Relaxed structures: Ta2NbMo3

Superlattices of Ta2NbMo3 and Ta2NbW3 were built with (0001) interfaces. Each has n planes of Mo and then n of W, and n was varied. Indices refer to the conventional cell of the ordered crystal (R-3m). On the cubic axes of the simpler crystal in which Nb and Mo aren't told apart, (0001) is of the type {111}. Each stands free: its atoms and lattice relaxed, so the two kinds of layer share one in-plane lattice. The two pure crystals are given unstrained, in the same structure.

Ta2NbMo3 (R-3m), relaxed in HISS:
{"group": "R-3m", "cell": {"a": 5.212, "c": 13.076}, "sites": [["Mo", "9d", 0, 0.5, 0.5], ["Nb", "3a", 0, 0, 0], ["Ta", "6c", 0, 0, 0.3767]]}

Ta4Nb2Mo3W3 (R-3m), 1 + 1 superlattice, relaxed in PBEsol:
{"group": "R-3m", "cell": {"a": 5.243, "c": 25.961}, "sites": [["Mo", "9d", 0, 0.5, 0.5], ["Nb", "6c", 0, 0, 0.2486], ["Ta", "6c", 0, 0, 0.0608], ["Ta", "6c", 0, 0, 0.4374], ["W", "9e", 0, 0.5, 0]]}

Ta4Nb2Mo3W3 (R-3m), 1 + 1 superlattice, relaxed in HSE06:
{"group": "R-3m", "cell": {"a": 5.255, "c": 26.118}, "sites": [["Mo", "9e", 0, 0.5, 0], ["Nb", "6c", 0, 0, 0.2513], ["Ta", "6c", 0, 0, 0.0628], ["Ta", "6c", 0, 0, 0.4392], ["W", "9d", 0, 0.5, 0.5]]}

Ta4Nb2Mo3W3 (R-3m), 1 + 1 superlattice, relaxed in HISS:
{"group": "R-3m", "cell": {"a": 5.244, "c": 26.106}, "sites": [["Mo", "9d", 0, 0.5, 0.5], ["Nb", "6c", 0, 0, 0.2486], ["Ta", "6c", 0, 0, 0.0606], ["Ta", "6c", 0, 0, 0.4369], ["W", "9e", 0, 0.5, 0]]}

Ta4Nb2Mo3W3 (R-3m), 2 + 2 superlattice, relaxed in r2SCAN:
{"group": "R-3m", "cell": {"a": 5.269, "c": 52.333}, "sites": [["Mo", "18h", 0.0006, 0.5003, 0.1251], ["Nb", "3a", 0, 0, 0], ["Nb", "3b", 0, 0, 0.5], ["Nb", "6c", 0, 0, 0.2493], ["Ta", "6c", 0, 0, 0.0936], ["Ta", "6c", 0, 0, 0.1557], ["Ta", "6c", 0, 0, 0.344], ["Ta", "6c", 0, 0, 0.4053], ["W", "18h", 0.0005, 0.5002, 0.3751]]}

Ta4Nb2Mo3W3 (R-3m), 2 + 2 superlattice, relaxed in PBEsol:
{"group": "R-3m", "cell": {"a": 5.242, "c": 51.948}, "sites": [["Mo", "18h", 0.0005, 0.5003, 0.6252], ["Nb", "3a", 0, 0, 0], ["Nb", "3b", 0, 0, 0.5], ["Nb", "6c", 0, 0, 0.2508], ["Ta", "6c", 0, 0, 0.0945], ["Ta", "6c", 0, 0, 0.1559], ["Ta", "6c", 0, 0, 0.3443], ["Ta", "6c", 0, 0, 0.4062], ["W", "18h", 0.0004, 0.5002, 0.8752]]}

Ta2NbW3 (R-3m), relaxed in PBEsol:
{"group": "R-3m", "cell": {"a": 5.26, "c": 12.994}, "sites": [["Nb", "3a", 0, 0, 0], ["Ta", "6c", 0, 0, 0.3768], ["W", "9d", 0, 0.5, 0.5]]}

Ta2NbW3 (R-3m), relaxed in HSE06:
{"group": "R-3m", "cell": {"a": 5.275, "c": 13.07}, "sites": [["Nb", "3a", 0, 0, 0], ["Ta", "6c", 0, 0, 0.3766], ["W", "9d", 0, 0.5, 0.5]]}
